Relaxed crystal structures

MoIrCu (P2/m), relaxed in r2SCAN:
{"group": "P2/m", "cell": {"a": 12.972, "b": 2.743, "c": 4.749, "beta": 97.12}, "sites": [["Mo", "2m", 0.0919, 0, 0.2045], ["Ir", "2n", 0.0856, 0.5, 0.7058], ["Mo", "2m", 0.2515, 0, 0.9191], ["Ir", "2n", 0.2608, 0.5, 0.4189], ["Cu", "2m", 0.4239, 0, 0.3025], ["Cu", "2n", 0.4247, 0.5, 0.8091]]}

MoIrPd (P-3m1), relaxed in r2SCAN:
{"group": "P-3m1", "cell": {"a": 2.769, "c": 13.388}, "sites": [["Ir", "2d", "1/3", "2/3", 0.0869], ["Mo", "2d", "1/3", "2/3", 0.7535], ["Pd", "2d", "1/3", "2/3", 0.4118]]}

MoIrPd (P2/m), relaxed in r2SCAN:
{"group": "P2/m", "cell": {"a": 13.521, "b": 2.758, "c": 4.793, "beta": 96.39}, "sites": [["Mo", "2m", 0.0842, 0, 0.1975], ["Ir", "2n", 0.0831, 0.5, 0.7023], ["Mo", "2m", 0.2445, 0, 0.9071], ["Ir", "2n", 0.2447, 0.5, 0.4038], ["Pd", "2m", 0.4144, 0, 0.639], ["Pd", "2n", 0.4134, 0.5, 0.1362]]}

MoIrPd2 (P2/m), relaxed in r2SCAN:
{"group": "P2/m", "cell": {"a": 9.053, "b": 2.777, "c": 4.803, "beta": 100.56}, "sites": [["Mo", "2m", 0.1182, 0, 0.8741], ["Ir", "2n", 0.117, 0.5, 0.3675], ["Pd", "2m", 0.3697, 0, 0.2825], ["Pd", "2n", 0.3697, 0.5, 0.7859]]}
